Relaxed structures from a DFT study of the aqueous equilibrium [Pt(H2O)4]²⁺ + C5H7O2⁻ ⇌ [Pt(C5H7O2)(H2O)2]⁺ + 2 H2O; ligand, in any protonation state: acetylacetonate

They can include metastable forms and fragments. Learned potentials proposed many of the starting structures.

A dissolved species (5 C, 11 H, 4 O and 1 Pt atoms, charge +1, singlet), relaxed in B3LYP-D4 in a continuum of water:
21
pbc="F F F"
Pt 1.32 0.303 -0.95
C -1.122 1.929 2.119
C -0.618 0.956 1.095
O 0.428 1.36 0.457
C -1.268 -0.271 0.897
C -0.913 -1.278 -0.012
C -1.714 -2.543 -0.099
O 0.084 -1.231 -0.83
H -1.332 2.895 1.632
H -0.334 2.106 2.869
H -2.026 1.563 2.618
H -2.142 -0.464 1.518
H -2.556 -2.54 0.604
H -2.092 -2.666 -1.127
H -1.059 -3.404 0.114
O 2.362 -0.723 -2.432
O 2.659 1.879 -1.184
H 2.085 -0.452 -3.327
H 2.219 -1.686 -2.394
H 3.573 1.628 -0.956
H 2.445 2.64 -0.613

A dissolved species (5 C, 11 H, 4 O and 1 Pt atoms, charge +1, singlet), relaxed in B3LYP-D4 in a continuum of water:
21
pbc="F F F"
Pt -0.604 1.429 -0.468
C 0.409 -2.499 -1.721
C 0.215 -1.324 -0.809
O -0.24 -0.271 -1.401
C 0.52 -1.423 0.555
C 0.394 -0.416 1.523
C 0.77 -0.682 2.951
O -0.034 0.782 1.307
H 0.788 -3.375 -1.181
H 1.115 -2.226 -2.522
H -0.551 -2.75 -2.203
H 0.896 -2.385 0.901
H -0.102 -0.494 3.598
H 1.119 -1.712 3.094
H 1.562 0.021 3.256
O -1.258 2.215 -2.28
O -1.034 3.237 0.472
H -0.241 3.789 0.594
H -1.478 1.525 -2.933
H -0.58 2.772 -2.705
H -1.665 3.787 -0.028

A dissolved species with 12 outer waters (5 C, 35 H, 16 O and 1 Pt atoms, charge +1, singlet), relaxed in B3LYP-D4 in a continuum of water:
57
pbc="F F F"
Pt -0.102 -0.826 0.89
C -1.999 0.508 4.483
C -1.692 -0.358 3.297
O -0.762 0.101 2.526
C -2.407 -1.546 3.089
C -2.275 -2.431 2.012
C -3.148 -3.646 1.912
O -1.433 -2.303 1.041
H -2.461 1.446 4.133
H -1.064 0.777 4.998
H -2.683 0.012 5.181
H -3.159 -1.797 3.835
H -3.852 -3.713 2.749
H -3.706 -3.617 0.962
H -2.515 -4.548 1.89
O 0.681 -1.697 -0.805
O 1.291 0.653 0.627
H 0.637 -1.063 -1.597
H 0.177 -2.512 -1.068
H 2.187 0.326 0.291
H 1.487 1.283 1.379
O 3.65 0.001 -0.284
H 3.979 -0.889 -0.09
H 3.6 0.073 -1.273
O 0.608 -0.045 -2.817
H -0.054 -0.32 -3.504
H 0.315 0.824 -2.45
O -1.236 -0.875 -4.609
H -1.714 -1.634 -4.188
H -0.862 -1.232 -5.429
O 4.038 2.771 0.364
H 4.146 1.804 0.276
H 3.612 3.019 -0.495
O -0.709 2.952 2.192
H -0.811 1.986 2.308
H 0.265 3.061 2.167
O 2.824 3.169 -2.094
H 1.875 3.007 -1.881
H 3.103 2.32 -2.498
O -2.549 -2.931 -3.375
H -3.407 -2.647 -3.024
H -2.041 -3.245 -2.59
O 0.286 2.272 -1.429
H -0.504 2.77 -1.104
H 0.597 1.763 -0.649
O 2.071 2.619 2.207
H 2.463 2.449 3.077
H 2.833 2.785 1.585
O -1.002 -3.748 -1.234
H -1.357 -3.487 -0.356
H -0.743 -4.679 -1.157
O 3.268 0.485 -2.918
H 2.324 0.218 -3.047
H 3.768 0.093 -3.649
O -1.766 3.633 -0.23
H -2.636 3.211 -0.302
H -1.438 3.397 0.677
